Relaxed structures from a DFT study of a Ga vacancy near the interface of Al2O3 on GaN(0001)

They can include metastable forms and reference structures, such as a clean host or a free molecule. Learned potentials proposed many of the starting structures, and made any amorphous part.

A periodic cell (Al52Ga74H4N75O79, charge -2, net moment 1 μB), relaxed in r2SCAN:
284
Lattice="11.4785 0 0 -0.4415 11.47 0 -0.3313 -0.3754 23.6772" pbc="T T T"
N 7.864 5.502 0.027
N 0.792 10.089 0.024
N 8.741 2.46 0.107
N 2.526 4.007 0.082
N 10.957 4.786 0.122
N 6.963 8.557 0.141
N 6.539 0.176 0.228
N 0.337 1.691 0.186
N 4.749 6.268 0.167
N 1.684 7.065 0.241
N 3.907 9.368 0.182
N 10.049 7.837 0.276
N 9.155 10.892 0.273
Ga 5.158 1.486 0.686
Ga 2.155 2.195 0.722
Ga 7.358 3.745 0.687
Ga 10.477 3.01 0.784
Ga 4.31 4.474 0.768
Ga 1.225 5.252 0.821
Ga 9.581 6.012 0.817
Ga 6.558 6.755 0.787
Ga 3.475 7.576 0.835
Ga 5.669 9.829 0.839
Ga 2.542 10.626 0.759
Ga 10.968 11.337 0.811
Ga 8.302 0.732 0.859
Ga 0.344 8.358 0.858
Ga 8.69 9.083 0.896
N 5.182 1.448 2.661
N 2.11 2.201 2.677
N 10.499 2.972 2.722
N 7.392 3.736 2.671
N 4.304 4.496 2.717
N 1.223 5.263 2.738
N 9.615 6.016 2.742
N 6.535 6.792 2.733
N 3.439 7.569 2.749
N 2.541 10.622 2.697
N 10.947 11.376 2.729
N 8.284 0.699 2.777
N 0.354 8.333 2.765
N 8.723 9.1 2.797
N 5.651 9.859 2.763
Ga 5.636 3.222 3.343
Ga 6.505 0.188 3.374
Ga 3.424 0.925 3.36
Ga 0.349 1.686 3.377
Ga 8.725 2.49 3.378
Ga 2.537 3.984 3.381
Ga 10.942 4.758 3.396
Ga 7.853 5.51 3.379
Ga 4.757 6.288 3.379
Ga 6.969 8.576 3.425
Ga 3.861 9.358 3.381
Ga 9.183 10.882 3.406
Ga 1.658 7.059 3.472
Ga 10.079 7.814 3.468
Ga 0.788 10.095 3.473
N 6.516 0.188 5.322
N 3.451 0.94 5.309
N 0.324 1.719 5.325
N 8.73 2.469 5.332
N 5.641 3.225 5.298
N 2.543 3.944 5.329
N 10.936 4.747 5.343
N 7.843 5.488 5.321
N 4.796 6.288 5.323
N 1.771 6.935 5.325
N 9.919 7.771 5.322
N 3.866 9.359 5.325
N 0.81 10.247 5.323
N 9.171 10.891 5.348
N 6.94 8.608 5.359
Ga 5.184 1.453 5.945
Ga 4.303 4.509 5.912
Ga 9.629 6.058 5.949
Ga 6.554 6.8 5.938
Ga 3.399 7.562 5.932
Ga 8.289 0.677 5.957
Ga 2.099 2.174 5.957
Ga 10.503 2.978 5.972
Ga 7.398 3.736 5.95
Ga 1.226 5.289 5.963
Ga 8.775 9.077 5.958
Ga 5.616 9.872 5.954
Ga 2.506 10.606 5.955
Ga -0.515 11.358 5.97
N 8.285 0.672 7.922
N 5.175 1.454 7.903
N 2.092 2.19 7.937
N 10.507 2.956 7.947
N 7.405 3.734 7.912
N 4.311 4.51 7.872
N 9.597 6.007 7.922
N 6.546 6.814 7.899
N 3.44 7.575 7.905
N 8.747 9.102 7.93
N 5.622 9.889 7.915
N 2.541 10.634 7.928
N -0.091 -0.082 7.951
N 1.213 5.241 7.965
N 0.34 8.311 8.19
Ga 8.731 2.452 8.535
Ga 5.627 3.235 8.5
Ga 2.566 3.97 8.521
Ga 7.84 5.524 8.544
Ga 4.772 6.301 8.47
Ga 1.7 7.028 8.524
Ga 10.023 7.78 8.541
Ga 6.968 8.622 8.499
Ga 3.854 9.362 8.529
Ga 6.506 0.205 8.551
Ga 3.423 0.929 8.57
Ga 0.34 1.673 8.608
Ga 10.902 4.752 8.565
Ga 0.793 10.122 8.568
Ga 9.19 10.88 8.565
N 5.624 3.253 10.439
N 4.778 6.319 10.408
N 6.979 8.668 10.446
N 6.479 0.254 10.511
N 3.396 0.926 10.541
N 8.732 2.454 10.485
N 2.597 3.971 10.499
N 7.807 5.531 10.522
N 10.05 7.75 10.535
N 3.848 9.376 10.484
N 9.208 10.89 10.527
N 0.338 1.639 10.624
N 10.87 4.744 10.558
N 1.701 7.02 10.558
N 0.798 10.032 10.573
Ga 7.385 3.72 11.043
Ga 1.221 5.213 10.984
Ga 5.625 9.924 11.05
Ga 10.47 2.93 11.127
Ga 4.368 4.56 11.056
Ga 6.506 6.871 11.053
Ga 3.484 7.585 11.071
Ga 8.766 9.111 11.073
Ga 8.274 0.67 11.172
Ga 5.135 1.524 11.169
Ga 2.116 2.212 11.183
Ga 0.334 8.236 11.205
Ga 2.533 10.613 11.194
Ga 9.529 6.019 11.258
Ga -0.518 11.274 11.28
H 8.304 0.624 12.709
O 1.103 5.022 12.829
O 6.573 7.38 12.829
O 7.308 3.374 12.878
O 4.757 4.781 12.915
O 3.874 7.513 12.885
O 9.063 8.966 12.915
O 5.337 9.998 12.877
O 4.772 1.945 12.958
O 1.835 2.447 13.034
O 10.394 3 13.082
O 9.025 6.132 13.134
O 0.216 7.857 13.15
O -0.256 10.709 13.088
O 2.555 10.841 13.093
Al 8.133 7.672 13.644
Al 5.599 3.32 13.739
Al 0.516 3.58 13.774
Al 5.289 8.381 13.793
Al 8.728 2.906 13.873
Al 4.015 6.073 13.909
Al 0.829 6.38 13.914
Al 4.167 10.891 13.931
Al 10.565 9.199 14.044
Al 1.126 11.142 14.287
Al 2.857 2.401 14.501
O 8.644 1.337 14.749
O -0.295 5.245 14.823
O 2.413 6.207 14.755
O 6.96 8.619 14.846
Al 9.335 5.741 14.907
O 5.527 0.468 15.011
O 4.117 3.603 15
O 4.247 9.418 14.97
O 0.41 0.792 15.148
O 5.072 6.855 15.058
O 9.645 7.629 15.1
O 3.037 0.758 15.226
O 6.638 2.98 15.23
O 8.969 4.019 15.177
O 0.713 9.638 15.229
O 9.438 10.246 15.206
Al 10.139 0.502 15.348
O 1.363 3.148 15.347
Al 7.015 1.178 15.585
O 7.518 5.94 15.653
Al 7.958 9.638 15.931
Al 6.493 7.319 16.117
Al 7.457 4.221 16.288
Al 4.488 0.846 16.5
Al 2.409 6.493 16.503
O 7.248 11.09 16.548
Al 0.626 1.968 16.613
Al -0.169 5.06 16.624
Al 4.343 3.966 16.727
Al 4.062 9.158 16.659
O 10.323 1.429 16.827
O 2.574 8.22 16.838
O 9.721 5.829 16.949
O 0.742 6.48 16.923
Al 0.973 9.122 16.887
Al 9.619 7.615 17.016
O 7.966 8.273 17.075
O 6.145 1.437 17.205
O 3.817 2.374 17.295
O 5.323 8.056 17.342
O 5.922 4.522 17.375
O 3.232 5.223 17.404
O 10.766 8.91 17.432
O -0.029 3.541 17.489
O 3.972 10.754 17.453
O 8.507 3.818 17.765
Al 9.575 2.463 18.011
Al 7.15 0.366 18.071
O 1.488 1.375 18.089
O 1.554 9.865 18.47
O 8.497 1.195 18.743
Al 9.06 5.363 18.689
Al 3.332 2.336 18.996
O 9.694 7.229 18.99
Al 5.068 7.681 19.061
Al 10.262 9.302 19.122
Al 1.526 -0.013 19.201
Al 5.897 4.647 19.211
O 5.903 10.8 19.245
O 2.135 3.679 19.32
O 8.669 10.126 19.324
O -0.637 11.019 19.314
Al 0.313 3.475 19.377
O 10.718 4.969 19.409
Al 2.929 5.323 19.373
O 4.647 6.014 19.406
O 3.742 8.818 19.402
Al 4.085 10.658 19.358
O 10.568 2.199 19.495
O 1.682 6.645 19.461
O 3.393 0.61 19.583
Al 1.941 8.452 19.647
Al 9.857 0.506 19.673
O 4.818 3.277 19.675
O 7.542 5.213 19.699
Al -0.194 6.667 19.804
O 6.497 8.097 19.925
Al 7.109 9.689 19.86
O 0.116 8.497 20.063
O 1.58 -0.273 21.128
O 6.736 2.098 21.332
O 0.541 3.641 21.295
O 3.052 5.129 21.293
O 3.971 10.624 21.312
O 9.313 0.63 21.399
O 3.395 2.29 21.529
O 5.808 4.784 21.515
O 10.774 6.313 21.537
O 2.04 8.662 21.459
Al 5.245 2.947 21.579
O 8.969 3.86 21.569
O 7.24 9.762 21.624
Al 3.159 0.46 21.693
Al 7.608 5.138 21.667
O 8.022 6.929 21.711
O 4.824 7.645 21.724
O 10.02 9.267 21.708
Al 0.476 9.601 21.775
Al 8.347 2.138 21.906
Al 2.232 3.648 21.886
Al 10.611 4.519 21.936
Al 6.63 8.073 21.896
Al 4.476 5.9 21.995
Al 3.662 9.008 22.021
Al 9.631 7.528 22.14
Al 8.762 10.481 22.144
H -0.013 1.296 22.843
H 6.244 -0.229 22.885
H 1.348 6.716 22.899
N 3.091 0.515 23.646
N 5.258 2.871 23.64

A periodic cell (Al52Ga74H4N75O79, charge -2, net moment 1 μB), relaxed in r2SCAN:
284
Lattice="11.4785 0 0 -0.4415 11.47 0 -0.3313 -0.3754 23.6772" pbc="T T T"
N 7.862 5.5 0.026
N 0.793 10.092 0.018
N 8.742 2.46 0.107
N 2.527 4.006 0.081
N 10.957 4.784 0.113
N 6.962 8.556 0.139
N 6.54 0.176 0.229
N 0.338 1.693 0.181
N 4.751 6.267 0.166
N 1.686 7.065 0.239
N 3.911 9.368 0.179
N 10.046 7.836 0.272
N 9.154 10.893 0.267
Ga 5.16 1.486 0.686
Ga 2.156 2.194 0.719
Ga 7.358 3.743 0.687
Ga 2.546 10.629 0.749
Ga 10.478 3.01 0.781
Ga 4.312 4.473 0.766
Ga 1.222 5.247 0.805
Ga 9.58 6.008 0.806
Ga 6.56 6.755 0.784
Ga 3.481 7.579 0.821
Ga 0.34 8.363 0.837
Ga 5.672 9.83 0.838
Ga 10.965 11.341 0.799
Ga 8.303 0.732 0.859
Ga 8.688 9.086 0.887
N 5.184 1.45 2.663
N 2.11 2.204 2.677
N 10.501 2.972 2.721
N 7.392 3.735 2.672
N 4.303 4.498 2.718
N 1.222 5.265 2.731
N 9.612 6.009 2.73
N 6.533 6.794 2.733
N 3.439 7.572 2.743
N 2.549 10.626 2.686
N 10.946 11.38 2.717
N 8.286 0.698 2.776
N 0.35 8.338 2.751
N 8.721 9.103 2.786
N 5.652 9.859 2.763
Ga 5.638 3.221 3.346
Ga 6.508 0.189 3.377
Ga 3.426 0.929 3.361
Ga 0.349 1.685 3.379
Ga 8.726 2.488 3.38
Ga 2.538 3.983 3.375
Ga 10.936 4.756 3.395
Ga 7.851 5.509 3.379
Ga 4.76 6.288 3.373
Ga 1.652 7.067 3.383
Ga 10.062 7.808 3.441
Ga 6.972 8.578 3.428
Ga 3.865 9.366 3.379
Ga 0.794 10.113 3.448
Ga 9.186 10.882 3.407
N 6.52 0.191 5.323
N 3.45 0.957 5.309
N 0.329 1.712 5.326
N 8.73 2.467 5.332
N 5.637 3.231 5.3
N 2.534 3.977 5.328
N 10.927 4.743 5.342
N 7.829 5.49 5.32
N 4.765 6.298 5.321
N 1.822 6.886 5.269
N 9.923 7.751 5.286
N 3.872 9.371 5.324
N 0.832 10.248 5.289
N 9.182 10.884 5.345
N 6.951 8.605 5.36
Ga 4.306 4.509 5.929
Ga 6.548 6.805 5.949
Ga 8.298 0.67 5.966
Ga 5.188 1.454 5.956
Ga 2.096 2.182 5.969
Ga 10.5 2.964 5.983
Ga 7.399 3.735 5.96
Ga 1.189 5.251 6.012
Ga 9.618 6.059 5.964
Ga 3.436 7.603 5.975
Ga 8.803 9.067 5.97
Ga 5.632 9.877 5.966
Ga 2.507 10.618 5.971
Ga -0.502 11.335 5.983
N 8.291 0.668 7.924
N 5.177 1.454 7.907
N 2.097 2.195 7.939
N 7.409 3.734 7.915
N 4.312 4.511 7.878
N 9.601 6.011 7.924
N 6.543 6.812 7.901
N 3.436 7.574 7.915
N 8.761 9.092 7.93
N 5.629 9.885 7.919
N 2.542 10.634 7.931
N -0.077 -0.093 7.951
N 10.514 2.953 7.951
N 1.216 5.247 7.973
N 0.357 8.299 8.103
Ga 8.736 2.449 8.541
Ga 5.631 3.234 8.509
Ga 2.567 3.974 8.538
Ga 4.769 6.304 8.487
Ga 10.108 7.796 8.54
Ga 6.987 8.619 8.506
Ga 3.854 9.367 8.543
Ga 6.511 0.203 8.558
Ga 3.42 0.922 8.579
Ga 0.345 1.658 8.615
Ga 10.899 4.755 8.578
Ga 7.849 5.53 8.553
Ga 1.653 7.077 8.553
Ga 0.782 10.041 8.566
Ga 9.204 10.869 8.568
N 5.627 3.254 10.444
N 4.784 6.32 10.417
N 6.984 8.666 10.45
N 6.484 0.253 10.516
N 3.402 0.927 10.547
N 8.736 2.452 10.488
N 2.601 3.968 10.509
N 7.81 5.527 10.526
N 3.853 9.376 10.494
N 9.214 10.887 10.53
N 0.341 1.639 10.627
N 10.875 4.742 10.565
N 1.718 7.008 10.597
N 10.045 7.742 10.555
N 0.807 10.042 10.596
Ga 7.39 3.72 11.048
Ga 1.227 5.214 11.002
Ga 10.475 2.929 11.131
Ga 4.371 4.561 11.064
Ga 6.513 6.871 11.06
Ga 3.486 7.584 11.088
Ga 8.777 9.103 11.079
Ga 5.631 9.921 11.053
Ga 8.282 0.664 11.175
Ga 5.139 1.523 11.175
Ga 2.118 2.208 11.191
Ga 0.338 8.237 11.18
Ga 2.531 10.612 11.205
Ga 9.533 6.024 11.265
Ga -0.507 11.269 11.286
H 8.309 0.629 12.712
O 1.101 5.015 12.843
O 6.584 7.377 12.837
O 7.312 3.375 12.884
O 4.761 4.784 12.921
O 3.89 7.515 12.898
O 9.062 8.979 12.93
O 5.352 9.993 12.882
O 4.775 1.953 12.961
O 1.834 2.442 13.043
O 10.395 2.997 13.088
O 9.023 6.127 13.145
O -0.259 10.726 13.107
O 2.567 10.849 13.109
O 0.213 7.864 13.164
Al 8.144 7.673 13.65
Al 5.602 3.324 13.742
Al 0.515 3.576 13.781
Al 5.303 8.375 13.798
Al 8.731 2.903 13.878
Al 4.018 6.072 13.918
Al 0.826 6.384 13.914
Al 4.18 10.878 13.931
Al 10.574 9.205 14.039
Al 1.131 11.151 14.297
Al 2.858 2.407 14.508
O 8.646 1.335 14.757
O -0.298 5.25 14.831
O 2.412 6.21 14.759
Al 9.334 5.737 14.91
O 6.964 8.613 14.857
O 5.524 0.467 15.012
O 4.116 3.61 15.005
O 4.258 9.412 14.975
O 5.077 6.846 15.072
O 9.638 7.622 15.111
O 0.414 0.798 15.163
O 3.031 0.771 15.247
O 6.636 2.979 15.236
O 8.971 4.014 15.187
O 0.724 9.648 15.241
O 9.446 10.244 15.222
Al 10.145 0.501 15.354
O 1.362 3.156 15.356
Al 7.013 1.175 15.586
O 7.522 5.935 15.672
Al 7.963 9.635 15.937
Al 6.496 7.315 16.125
Al 7.458 4.217 16.295
Al 4.484 0.847 16.499
Al 2.41 6.492 16.507
Al 0.628 1.971 16.62
Al -0.166 5.06 16.626
O 7.243 11.086 16.55
Al 4.344 3.968 16.73
Al 4.066 9.156 16.662
O 10.324 1.429 16.836
O 2.577 8.218 16.849
O 0.747 6.474 16.939
Al 0.978 9.125 16.892
O 9.726 5.826 16.968
Al 9.62 7.613 17.015
O 7.969 8.275 17.089
O 6.142 1.435 17.207
O 3.818 2.377 17.3
O 5.922 4.52 17.382
O 3.233 5.224 17.413
O 5.325 8.056 17.35
O 10.772 8.901 17.439
O -0.027 3.544 17.499
O 3.971 10.754 17.456
O 8.504 3.816 17.776
Al 9.57 2.459 18.017
Al 7.147 0.364 18.07
O 1.489 1.386 18.107
O 1.559 9.867 18.477
O 8.493 1.19 18.747
Al 9.061 5.361 18.695
Al 3.327 2.335 18.996
O 9.697 7.231 19.008
Al 5.068 7.678 19.064
Al 10.261 9.295 19.125
Al 1.525 -0.012 19.206
Al 5.897 4.643 19.212
O 5.902 10.796 19.246
O 2.136 3.681 19.331
O 8.67 10.124 19.333
O -0.637 11.015 19.316
Al 0.313 3.468 19.378
O 10.714 4.962 19.433
Al 2.928 5.324 19.373
O 4.647 6.013 19.416
O 3.745 8.816 19.413
Al 4.085 10.658 19.356
O 10.563 2.196 19.5
O 1.683 6.646 19.469
O 3.395 0.61 19.59
Al 1.943 8.451 19.649
Al 9.856 0.501 19.672
O 4.818 3.274 19.681
O 7.54 5.213 19.704
Al -0.191 6.666 19.809
O 6.498 8.093 19.929
Al 7.108 9.686 19.858
O 0.12 8.501 20.072
O 1.58 -0.271 21.13
O 6.734 2.092 21.338
O 0.541 3.629 21.3
O 3.05 5.13 21.298
O 3.975 10.626 21.314
O 9.313 0.63 21.4
O 3.397 2.29 21.535
O 5.807 4.78 21.521
O 10.782 6.315 21.544
O 2.043 8.663 21.463
Al 5.244 2.945 21.577
O 8.965 3.857 21.571
O 7.236 9.761 21.624
Al 3.162 0.461 21.688
Al 7.606 5.135 21.664
O 8.021 6.925 21.713
O 4.825 7.643 21.727
O 10.017 9.266 21.709
Al 0.476 9.599 21.767
Al 8.347 2.136 21.905
Al 2.233 3.645 21.881
Al 10.61 4.518 21.921
Al 6.63 8.071 21.892
Al 4.477 5.898 21.991
Al 3.666 9.009 22.014
Al 9.63 7.527 22.134
Al 8.759 10.48 22.138
H -0.009 1.304 22.837
H 6.243 -0.228 22.886
H 1.351 6.715 22.896
N 3.093 0.516 23.644
N 5.259 2.87 23.643

A periodic cell (Al52Ga74H4N75O79, charge -1), relaxed in r2SCAN:
284
Lattice="11.4785 0 0 -0.4415 11.47 0 -0.3313 -0.3754 23.6772" pbc="T T T"
N 7.87 5.502 0.016
N 0.802 10.089 0.036
N 8.744 2.46 0.1
N 2.541 4.01 0.059
N 10.942 4.78 0.074
N 4.77 6.277 0.14
N 6.977 8.566 0.136
N 6.545 0.179 0.229
N 0.352 1.699 0.196
N 1.698 7.077 0.214
N 3.919 9.375 0.177
N 10.065 7.84 0.283
N 9.164 10.899 0.271
Ga 5.168 1.49 0.676
Ga 2.168 2.213 0.718
Ga 7.365 3.746 0.672
Ga 4.332 4.486 0.724
Ga 1.21 5.253 0.72
Ga 2.554 10.632 0.748
Ga 10.477 3.014 0.763
Ga 9.586 6.01 0.792
Ga 6.577 6.763 0.763
Ga 3.498 7.578 0.795
Ga 5.682 9.832 0.831
Ga 10.975 11.342 0.8
Ga 8.308 0.734 0.853
Ga 0.358 8.357 0.859
Ga 8.703 9.089 0.885
N 1.182 5.258 2.63
N 5.184 1.455 2.663
N 2.123 2.251 2.712
N 10.495 2.969 2.715
N 7.395 3.737 2.667
N 4.334 4.522 2.676
N 9.619 6.011 2.722
N 6.569 6.809 2.711
N 3.462 7.561 2.723
N 2.555 10.636 2.694
N 10.962 11.385 2.724
N 8.285 0.695 2.776
N 0.394 8.308 2.796
N 8.748 9.107 2.787
N 5.657 9.858 2.763
Ga 3.43 0.944 3.346
Ga 5.636 3.231 3.323
Ga 2.547 4.077 3.279
Ga 4.813 6.302 3.349
Ga 1.698 6.983 3.333
Ga 6.505 0.189 3.37
Ga 0.351 1.7 3.361
Ga 8.718 2.486 3.371
Ga 10.931 4.753 3.364
Ga 7.862 5.511 3.365
Ga 6.995 8.587 3.419
Ga 3.868 9.357 3.358
Ga 9.193 10.887 3.398
Ga 10.077 7.8 3.455
Ga 0.804 10.111 3.452
N 2.582 4.736 5.148
N 2.134 6.345 5.149
N 6.488 0.187 5.322
N 3.446 0.971 5.307
N 0.301 1.735 5.32
N 8.699 2.455 5.33
N 5.6 3.246 5.289
N 10.864 4.726 5.327
N 7.842 5.48 5.31
N 4.92 6.348 5.296
N 9.948 7.753 5.303
N 3.844 9.312 5.313
N 0.825 10.267 5.295
N 9.171 10.892 5.341
N 6.978 8.637 5.353
Ga 4.383 4.617 5.917
Ga 3.517 7.502 5.95
Ga 8.273 0.659 5.966
Ga 5.184 1.471 5.965
Ga 10.448 2.958 6
Ga 7.384 3.74 5.956
Ga 9.582 6.069 5.967
Ga 6.629 6.839 5.954
Ga 8.816 9.067 5.969
Ga 5.622 9.861 5.959
Ga 2.503 10.544 5.985
Ga 10.939 11.294 5.995
Ga 1.999 1.879 6.078
Ga 0.968 5.277 6.162
N 8.278 0.66 7.923
N 5.167 1.454 7.909
N 7.396 3.734 7.911
N 4.301 4.514 7.858
N 9.592 6.005 7.932
N 6.55 6.816 7.906
N 3.424 7.551 7.889
N 8.762 9.09 7.932
N 5.618 9.874 7.911
N 2.536 10.626 7.933
N -0.084 -0.095 7.957
N 2.082 2.184 7.95
N 10.494 2.947 7.962
N 1.173 5.239 8.043
N 0.356 8.29 8.074
Ga 5.622 3.235 8.511
Ga 2.567 3.979 8.537
Ga 4.776 6.306 8.494
Ga 10.107 7.793 8.549
Ga 6.988 8.621 8.514
Ga 3.849 9.347 8.538
Ga 6.5 0.192 8.559
Ga 3.432 0.902 8.606
Ga 8.71 2.439 8.552
Ga 10.846 4.74 8.642
Ga 7.84 5.528 8.568
Ga 1.649 7.088 8.586
Ga 0.771 10.028 8.579
Ga 9.191 10.864 8.58
Ga 0.306 1.651 8.655
N 5.618 3.252 10.44
N 4.779 6.316 10.417
N 6.472 0.247 10.511
N 8.724 2.444 10.494
N 2.594 3.961 10.499
N 7.803 5.524 10.535
N 6.979 8.666 10.453
N 3.844 9.365 10.486
N 9.207 10.884 10.536
N 3.393 0.921 10.553
N 0.332 1.636 10.641
N 10.859 4.733 10.6
N 1.712 7.005 10.604
N 10.043 7.737 10.558
N 0.798 10.033 10.597
Ga 1.22 5.208 11.013
Ga 7.381 3.717 11.057
Ga 4.366 4.557 11.072
Ga 6.508 6.87 11.07
Ga 3.483 7.579 11.101
Ga 8.772 9.099 11.09
Ga 5.622 9.915 11.059
Ga 8.269 0.655 11.184
Ga 5.137 1.52 11.18
Ga 2.113 2.205 11.206
Ga 10.457 2.918 11.164
Ga 0.33 8.231 11.207
Ga 2.524 10.6 11.213
Ga 9.52 6.026 11.29
Ga -0.515 11.259 11.302
H 8.286 0.609 12.719
O 1.109 5.015 12.849
O 6.581 7.381 12.841
O 7.308 3.373 12.886
O 4.76 4.782 12.919
O 3.888 7.511 12.903
O 9.062 8.974 12.934
O 5.338 9.992 12.881
O 4.775 1.95 12.957
O 1.83 2.445 13.048
O 10.388 2.992 13.102
O -0.262 10.721 13.112
O 2.561 10.843 13.106
O 9.017 6.127 13.155
O 0.213 7.858 13.167
Al 5.599 3.32 13.749
Al 8.138 7.675 13.664
Al 0.508 3.584 13.796
Al 5.299 8.378 13.808
Al 8.719 2.905 13.896
Al 4.02 6.069 13.925
Al 0.831 6.383 13.925
Al 4.171 10.884 13.939
Al 10.569 9.201 14.058
Al 1.13 11.147 14.305
Al 2.85 2.406 14.52
O 8.646 1.331 14.758
O -0.295 5.241 14.83
O 2.417 6.207 14.765
Al 9.333 5.739 14.924
O 6.962 8.617 14.862
O 5.526 0.47 15.011
O 4.117 3.609 15.003
O 4.254 9.416 14.979
O 5.079 6.849 15.075
O 9.644 7.625 15.114
O 0.416 0.795 15.172
O 3.036 0.762 15.237
O 6.644 2.979 15.234
O 8.972 4.017 15.196
O 0.722 9.64 15.24
O 9.444 10.244 15.228
Al 10.144 0.501 15.362
O 1.361 3.154 15.363
Al 7.016 1.173 15.591
O 7.524 5.939 15.671
Al 7.961 9.638 15.947
Al 6.498 7.317 16.133
Al 7.457 4.22 16.3
Al 4.489 0.846 16.5
Al 2.414 6.496 16.512
Al 0.625 1.973 16.63
Al -0.161 5.062 16.627
O 7.243 11.09 16.558
Al 4.345 3.969 16.731
Al 4.068 9.159 16.667
O 10.323 1.437 16.839
O 0.747 6.482 16.928
O 2.581 8.221 16.854
Al 0.98 9.123 16.895
O 9.73 5.826 16.966
Al 9.624 7.615 17.024
O 7.971 8.274 17.092
O 6.142 1.442 17.208
O 3.814 2.376 17.29
O 5.921 4.525 17.38
O 3.235 5.225 17.416
O 5.327 8.059 17.355
O 10.775 8.906 17.44
O -0.022 3.551 17.504
O 3.975 10.757 17.459
O 8.502 3.82 17.78
Al 9.564 2.462 18.023
Al 7.144 0.371 18.077
O 1.494 1.396 18.116
O 1.561 9.869 18.478
Al 9.063 5.364 18.696
O 8.493 1.192 18.754
Al 3.321 2.332 18.985
O 9.703 7.227 19.002
Al 5.075 7.686 19.071
Al 10.272 9.306 19.124
Al 1.532 -0.01 19.211
Al 5.898 4.647 19.21
O 5.905 10.799 19.25
O 2.141 3.682 19.337
O 8.681 10.129 19.337
O -0.628 11.022 19.318
Al 0.317 3.463 19.375
Al 2.93 5.327 19.369
O 4.65 6.019 19.425
O 3.749 8.822 19.421
Al 4.089 10.662 19.358
O 10.564 2.197 19.499
O 10.71 4.957 19.452
O 1.683 6.649 19.464
O 3.393 0.61 19.59
Al 9.861 0.504 19.673
O 4.817 3.274 19.671
O 7.539 5.227 19.699
Al 1.946 8.455 19.651
Al -0.188 6.67 19.809
O 6.51 8.099 19.929
Al 7.116 9.693 19.858
O 0.122 8.505 20.075
O 1.583 -0.271 21.141
O 6.732 2.072 21.329
O 0.544 3.619 21.294
O 3.052 5.136 21.291
O 3.979 10.635 21.321
O 9.323 0.633 21.403
O 3.408 2.286 21.532
O 8.953 3.852 21.55
O 5.814 4.773 21.509
O 10.789 6.321 21.544
O 2.047 8.662 21.467
Al 5.25 2.937 21.557
O 7.246 9.77 21.625
Al 3.165 0.464 21.688
Al 7.61 5.14 21.65
O 8.033 6.931 21.718
O 4.837 7.654 21.724
O 10.03 9.271 21.723
Al 0.481 9.599 21.773
Al 8.345 2.132 21.892
Al 2.241 3.643 21.854
Al 10.601 4.515 21.877
Al 6.643 8.079 21.887
Al 4.488 5.904 21.961
Al 3.674 9.014 22.008
Al 9.643 7.532 22.141
Al 8.769 10.485 22.139
H 6.249 -0.225 22.886
H 0.015 1.308 22.852
H 1.36 6.767 22.874
N 5.271 2.868 23.631
N 3.095 0.525 23.656
